Relaxed structures from a DFT study of a free-standing (110) film of 4 cation layers cut from rutile (P42/mnm) GeO2; 2×1 cell, with 1 H2O taken up on each face per 36 Å² cell

They can include metastable forms, forms that only their symmetry keeps from distorting, and reference structures, such as a clean host or a free molecule. Many lattices were held, and may come from another functional. Learned potentials proposed many of the starting structures, and made any amorphous part.

A film (16 Ge, 4 H and 34 O atoms), relaxed in r2SCAN+rVV10:
54
Lattice="5.7493 0 0 0 6.2284 0 0 0 28.2" pbc="T T F"
H 3.43 0.125 7.019
O 2.79 5.833 7.517
H 2.872 4.029 7.63
O 2.876 3.163 8.122
O 0.001 3.123 8.189
O 4.338 1.145 9.253
O 1.413 1.153 9.302
Ge 1.382 3.079 9.343
Ge 4.371 3.085 9.345
Ge 2.871 6.169 9.312
O 1.393 5 9.471
O 4.366 5.001 9.474
Ge 0.004 6.209 9.629
O 2.879 3.034 10.551
O -0.001 3.012 10.66
O 2.878 0.027 11.314
O 5.749 0.054 11.408
Ge 0.001 3.105 12.526
Ge 2.876 3.109 12.464
O 1.444 4.324 12.489
O 4.308 4.324 12.493
O 1.451 1.899 12.573
O 4.301 1.898 12.575
Ge 1.467 6.227 12.581
Ge 4.285 6.226 12.584
O 0.002 6.199 13.775
O 2.875 6.192 13.787
O 0.002 3.15 14.426
O 2.875 3.157 14.414
O 1.451 1.221 15.629
O 4.3 1.222 15.627
Ge 1.467 3.121 15.62
Ge 4.285 3.122 15.617
Ge 0.001 0.016 15.674
Ge 2.876 0.011 15.738
O 1.444 5.024 15.711
O 4.308 5.025 15.707
O 5.748 3.067 16.792
O 2.878 3.093 16.887
O 5.748 0.106 17.541
O 2.879 0.084 17.651
Ge 0.003 3.138 18.572
O 1.392 4.348 18.731
O 4.365 4.346 18.728
Ge 1.381 0.04 18.858
Ge 4.37 0.033 18.857
O 1.412 1.966 18.897
O 4.337 1.973 18.946
Ge 2.87 3.178 18.888
O 0 6.224 20.012
O 2.876 6.184 20.079
H 2.871 5.318 20.571
O 2.788 3.512 20.684
H 3.428 2.992 21.181

A film (16 Ge, 4 H and 34 O atoms), relaxed in r2SCAN+rVV10:
54
Lattice="5.7493 0 0 0 6.2284 0 0 0 28" pbc="T T F"
H 2.874 5.156 6.999
O 2.873 6.095 7.232
H 0.001 2.433 7.267
O 0.001 3.144 7.921
O 2.875 3.123 8.027
Ge 2.875 6.18 9.013
O 4.365 1.15 9.104
O 1.385 1.15 9.105
Ge 1.477 3.078 9.179
Ge 4.274 3.078 9.178
O 1.379 4.99 9.222
O 4.371 4.99 9.221
Ge 0 6.189 9.45
O 0 3.045 10.387
O 2.875 3.045 10.462
O 2.875 0.01 11.116
O 0 0.026 11.222
Ge 0.001 3.104 12.325
Ge 2.875 3.106 12.322
O 1.433 4.317 12.316
O 4.317 4.317 12.317
O 1.436 1.895 12.379
O 4.315 1.895 12.379
Ge 1.47 6.221 12.386
Ge 4.281 6.221 12.386
O 0.001 6.198 13.586
O 2.875 6.193 13.597
O 0.002 3.146 14.244
O 2.875 3.151 14.235
O 1.452 1.221 15.442
O 4.299 1.222 15.44
Ge 1.461 3.12 15.44
Ge 4.29 3.121 15.438
Ge 0.001 0.015 15.48
Ge 2.876 0.011 15.549
O 1.444 5.023 15.525
O 4.307 5.024 15.522
O 5.748 3.067 16.615
O 2.878 3.094 16.702
O 5.748 0.112 17.352
O 2.878 0.09 17.463
Ge 0.003 3.144 18.395
O 1.393 4.354 18.546
O 4.364 4.352 18.542
Ge 1.381 0.045 18.67
Ge 4.371 0.039 18.668
O 1.412 1.973 18.719
Ge 2.87 3.185 18.706
O 4.337 1.98 18.767
O 0 0.001 19.824
O 2.876 6.194 19.892
H 2.872 5.329 20.386
O 2.79 3.525 20.501
H 3.427 3.004 21.001

A film (16 Ge, 4 H and 34 O atoms), relaxed in r2SCAN+rVV10:
54
Lattice="5.7493 0 0 0 6.2284 0 0 0 28" pbc="T T F"
H 2.873 5.161 7.01
H 5.748 3.719 7.248
O 2.872 6.103 7.231
O 5.748 3.03 7.923
O 2.873 3.136 8.024
Ge 2.874 6.189 9.014
O 1.396 1.16 9.139
O 4.351 1.16 9.138
Ge 1.475 3.077 9.176
Ge 4.272 3.077 9.176
O 1.367 5 9.189
O 4.38 5 9.188
Ge 5.748 6.213 9.45
O 5.748 3.044 10.384
O 2.874 3.066 10.459
O 2.874 6.218 11.115
O 5.748 0.01 11.222
Ge 0 3.094 12.32
Ge 2.874 3.099 12.319
O 1.43 4.308 12.318
O 4.318 4.308 12.319
O 1.436 1.886 12.37
O 4.312 1.886 12.37
Ge 1.469 6.211 12.385
Ge 4.279 6.211 12.385
O 0 6.194 13.584
O 2.874 6.187 13.596
O 0 3.138 14.239
O 2.873 3.145 14.23
O 1.451 1.218 15.437
O 4.297 1.218 15.435
Ge 1.459 3.116 15.434
Ge 4.289 3.117 15.432
Ge 2.875 0.007 15.548
Ge 5.749 0.013 15.475
O 1.442 5.019 15.522
O 4.306 5.02 15.518
O 5.746 3.062 16.608
O 2.876 3.09 16.696
O 5.747 0.112 17.346
O 2.877 0.09 17.458
Ge 0.002 3.143 18.387
O 1.391 4.353 18.534
O 4.363 4.352 18.532
Ge 1.379 0.045 18.663
Ge 4.37 0.039 18.663
O 1.411 1.972 18.71
Ge 2.869 3.185 18.695
O 4.335 1.98 18.761
O 5.749 6.228 19.819
O 2.874 6.192 19.885
H 2.87 5.326 20.377
O 2.787 3.527 20.49
H 3.424 3.007 20.99
